Relaxed structures: Cmme Pb2OClF(001) on I-42d CuInS2(101)

1 cell of Pb2OClF(001) on 1 of CuInS2(101), with [100] along [010]; the film is strained by −0.6% and −4.0% in the plane and +1.6% along its normal. The learned potential PET-MAD placed the film on the substrate, for up to three pairs of terminations. DFT then relaxed up to 6 Å on each side of the interface, with the rest of the substrate held and the rest of the film rigid, and the same atoms of each slab alone.

The interface (8 Cl, 10 Cu, 8 F, 10 In, 8 O, 16 Pb and 20 S atoms), relaxed in r2SCAN+rVV10:
80
Lattice="5.4971 0 0 2.7485 6.1944 0 0 0 61.44" pbc="T T F"
S 1.465 2.058 6.934
Cu 5.491 0.662 7.571
Cu 5.807 3.42 8.222
S 6.739 5.568 8.402
In 2.645 1.441 8.982
S 4.224 3.237 9.766
In 2.75 5.154 10.351
S 1.394 0.859 11.09
Cu 5.51 2.629 11.573
S 6.712 4.486 12.184
Cu 2.748 0.145 12.8
S 4.123 1.927 13.273
In 2.748 3.852 14.032
S 4.282 5.705 14.647
In 5.497 1.364 15.263
S 6.871 3.289 16.022
Cu 5.497 5.071 16.495
S 3.963 0.73 17.111
Cu 2.748 2.584 17.726
S 4.123 4.367 18.199
In 5.497 0.097 18.958
S 1.534 1.95 19.574
In 5.497 3.803 20.189
S 6.871 5.728 20.948
Cu 2.748 1.316 21.421
S 3.963 3.17 22.037
Cu 2.748 5.023 22.653
S 1.374 0.611 23.125
In 5.497 2.536 23.884
S 7.031 4.389 24.5
In 2.748 0.048 25.116
S 4.14 1.95 25.884
Cu 2.792 3.757 26.315
S 3.984 5.603 26.987
Cu 5.437 1.202 27.653
S 6.837 3.033 27.953
In 5.581 5.007 28.805
S 4.316 0.617 29.565
In 2.858 2.569 29.8
S 4.266 4.314 30.755
F 1.624 2.905 31.472
Pb 5.009 2.295 32.897
Pb 2.178 4.881 32.935
Cl 2.198 0.449 33.127
O 3.562 3.584 34.184
O 6.305 3.557 34.225
Cl 4.949 0.465 35.496
Pb 2.215 2.25 35.52
Pb 4.935 4.87 35.545
F 3.58 3.549 37.152
F 6.328 3.549 37.152
Cl 2.206 0.449 38.765
Pb 4.954 2.235 38.767
Pb 2.205 4.86 38.767
O 3.58 3.549 40.065
O 6.327 3.549 40.065
Cl 4.954 0.449 41.366
Pb 2.205 2.236 41.365
Pb 4.953 4.86 41.365
F 3.58 3.549 42.98
F 6.328 3.549 42.981
Cl 2.206 0.449 44.594
Pb 4.954 2.235 44.595
Pb 2.205 4.86 44.596
O 3.58 3.549 45.894
O 6.327 3.549 45.894
Cl 4.954 0.449 47.195
Pb 2.205 2.236 47.193
Pb 4.953 4.86 47.194
F 3.58 3.549 48.809
F 6.328 3.549 48.809
Pb 4.914 2.239 50.447
Pb 2.244 4.858 50.447
Cl 2.21 0.443 50.474
O 6.329 3.547 51.698
O 3.579 3.549 51.835
Cl 4.955 0.448 52.943
Pb 2.102 2.252 53.07
Pb 5.063 4.842 53.071
F 6.352 3.562 54.478

The strained slab of Cmme Pb2OClF(001) alone (8 Cl, 8 F, 8 O and 16 Pb atoms), relaxed in r2SCAN+rVV10:
40
Lattice="5.4971 0 0 2.7485 6.1944 0 0 0 36" pbc="T T F"
F 3.565 3.53 6.535
Pb 4.847 2.249 7.931
Pb 2.312 4.833 7.931
Cl 2.208 0.445 8.051
O 6.329 3.543 9.166
O 3.581 3.542 9.301
Cl 4.955 0.448 10.501
Pb 2.166 2.231 10.546
Pb 4.994 4.852 10.546
F 3.58 3.542 12.169
F 6.328 3.542 12.169
Cl 2.206 0.441 13.782
Pb 4.954 2.228 13.784
Pb 2.205 4.853 13.784
O 3.58 3.541 15.082
O 6.327 3.541 15.082
Cl 4.954 0.442 16.383
Pb 2.205 2.228 16.382
Pb 4.953 4.853 16.382
F 3.58 3.542 17.997
F 6.328 3.542 17.998
Cl 2.206 0.441 19.611
Pb 4.954 2.228 19.612
Pb 2.205 4.853 19.613
O 3.58 3.541 20.911
O 6.327 3.541 20.911
Cl 4.954 0.442 22.212
Pb 2.205 2.228 22.21
Pb 4.953 4.853 22.211
F 3.58 3.542 23.826
F 6.328 3.542 23.826
Cl 2.21 0.435 25.491
Pb 4.914 2.232 25.464
Pb 2.244 4.85 25.464
O 6.329 3.539 26.715
O 3.579 3.541 26.852
Cl 4.955 0.44 27.96
Pb 2.102 2.244 28.087
Pb 5.063 4.834 28.088
F 6.352 3.555 29.495

The interface (8 Cl, 10 Cu, 8 F, 10 In, 8 O, 16 Pb and 20 S atoms), relaxed in r2SCAN+rVV10:
80
Lattice="5.4971 0 0 2.7485 6.1944 0 0 0 60.48" pbc="T T F"
S 6.85 5.666 6.542
S 4.359 3.288 7.743
In 3.139 1.217 7.827
In 2.766 5.019 8.407
S 1.265 0.827 9.324
Cu 5.394 2.672 9.682
S 6.734 4.461 10.326
Cu 2.767 0.115 10.929
S 4.109 1.922 11.438
In 2.748 3.852 12.186
S 4.282 5.705 12.802
In 5.497 1.364 13.418
S 6.871 3.289 14.176
Cu 5.497 5.071 14.649
S 3.963 0.73 15.265
Cu 2.748 2.584 15.881
S 4.123 4.367 16.354
In 5.497 0.097 17.112
S 1.534 1.95 17.728
In 5.497 3.803 18.344
S 6.871 5.728 19.103
Cu 2.748 1.316 19.576
S 3.963 3.17 20.191
Cu 2.748 5.023 20.807
S 1.374 0.611 21.28
In 5.497 2.536 22.039
S 7.031 4.389 22.655
In 2.748 0.048 23.27
S 4.123 1.972 24.029
Cu 2.748 3.755 24.502
S 3.963 5.609 25.118
Cu 5.541 1.296 25.692
S 1.387 3.07 26.228
In 5.486 4.976 26.979
S 4.269 0.66 27.496
In 2.742 2.463 28.235
S 4.069 4.471 28.996
Cu 0.131 0.193 29.183
S 1.387 1.79 30.136
Cu 5.597 3.563 30.256
F 4.259 0.445 30.955
Pb 3.484 2.192 32.257
Pb 3.401 5.87 32.394
Cl 6.194 4.171 32.501
O 2.098 1.034 33.622
O 4.857 0.994 33.696
Pb 6.214 2.348 34.944
Cl 3.445 4.17 34.945
Pb 6.19 5.941 35.007
F 2.068 1.077 36.592
F 4.817 1.077 36.592
Pb 3.442 2.388 38.207
Cl 6.191 4.171 38.205
Pb 3.442 5.957 38.207
O 2.067 1.077 39.505
O 4.817 1.076 39.505
Pb 6.19 2.388 40.805
Cl 3.442 4.171 40.807
Pb 6.191 5.958 40.805
F 2.068 1.077 42.421
F 4.817 1.077 42.421
Pb 3.442 2.388 44.036
Cl 6.191 4.171 44.034
Pb 3.442 5.957 44.035
O 2.067 1.077 45.334
O 4.817 1.076 45.334
Pb 6.19 2.388 46.634
Cl 3.442 4.171 46.635
Pb 6.191 5.958 46.633
F 2.068 1.077 48.249
F 4.817 1.077 48.249
Pb 3.481 2.386 49.887
Cl 6.196 4.165 49.914
Pb 3.403 5.961 49.887
O 2.069 1.074 51.138
O 4.816 1.076 51.275
Cl 3.444 4.17 52.383
Pb 6.3 2.369 52.511
Pb 6.088 5.974 52.511
F 2.092 1.09 53.918
